Relaxed surfaces of CsCaSiTe3 (P-31m)

Miller indices refer to the conventional cell with roughly a = 7.5 Å, c = 9.5 Å. A slab's termination, or an adsorbate's site, needn't be the most stable one. Unless it was free, the lattice is the bulk crystal's, which may come from another functional.

A (0001) slab (4 Ca, 4 Cs, 4 Si and 12 Te atoms), relaxed in r2SCAN+rVV10:
24
Lattice="7.5405 0 0 -3.7703 6.5303 0 0 0 35.4202" pbc="T T F"
Cs 3.77 2.177 8.541
Te 1.112 2.125 11.025
Te -2.486 4.505 11.025
Te 1.374 6.431 11.025
Si 0 0 11.776
Ca 3.77 2.177 12.903
Ca 0 4.354 12.988
Si 0 0 14.112
Te 2.402 0.038 14.857
Te 6.307 2.061 14.857
Te 2.603 4.431 14.857
Cs 3.77 2.177 17.738
Cs 0 4.354 17.682
Te 1.168 2.099 20.563
Te -2.536 4.47 20.563
Te 1.369 6.492 20.563
Si 0 0 21.308
Ca 3.77 2.177 22.432
Ca 0 4.354 22.517
Si 0 0 23.644
Te 2.396 0.099 24.395
Te 6.256 2.025 24.395
Te 2.658 4.406 24.395
Cs 0 4.354 26.879

A (0001) slab (6 Ca, 6 Cs, 6 Si and 18 Te atoms), relaxed in r2SCAN+rVV10 with the first 14 atoms held:
36
Lattice="7.5405 0 0 -3.7703 6.5303 0 0 0 44.9404" pbc="T T F"
Cs 3.77 2.177 17.71
Cs 0 4.354 17.71
Te 5.139 0 20.562
Te 1.201 2.079 20.562
Te -2.57 4.451 20.562
Si 0 0 21.302
Ca 3.77 2.177 22.47
Ca 0 4.354 22.47
Si 0 0 23.639
Te 2.401 0 24.379
Te -1.201 2.079 24.379
Te 2.57 4.451 24.379
Cs 3.77 2.177 27.23
Cs 0 4.354 27.23
Cs 3.77 2.177 8.546
Te 1.116 2.122 11.029
Te -2.491 4.503 11.029
Te 1.375 6.436 11.029
Si 0 0 11.782
Ca 3.77 2.177 12.911
Ca 0 4.354 12.987
Si 0 0 14.118
Te 2.402 0.027 14.858
Te 6.316 2.066 14.858
Te 2.593 4.437 14.858
Te 1.177 2.094 30.083
Te -2.546 4.464 30.083
Te 1.369 6.503 30.083
Si 0 0 30.823
Ca 3.77 2.177 31.953
Ca 0 4.354 32.029
Si 0 0 33.158
Te 2.396 0.095 33.911
Te 6.261 2.027 33.911
Te 2.654 4.408 33.911
Cs 0 4.354 36.394
